Relaxed crystal structures

Mn2RhGe (F-43m), relaxed in r2SCAN:
{"group": "F-43m", "cell": {"a": 6.07}, "sites": [["Ge", "4a", 0, 0, 0], ["Mn", "4b", 0.5, 0.5, 0.5], ["Mn", "4c", 0.25, 0.25, 0.25], ["Rh", "4d", 0.75, 0.75, 0.75]]}
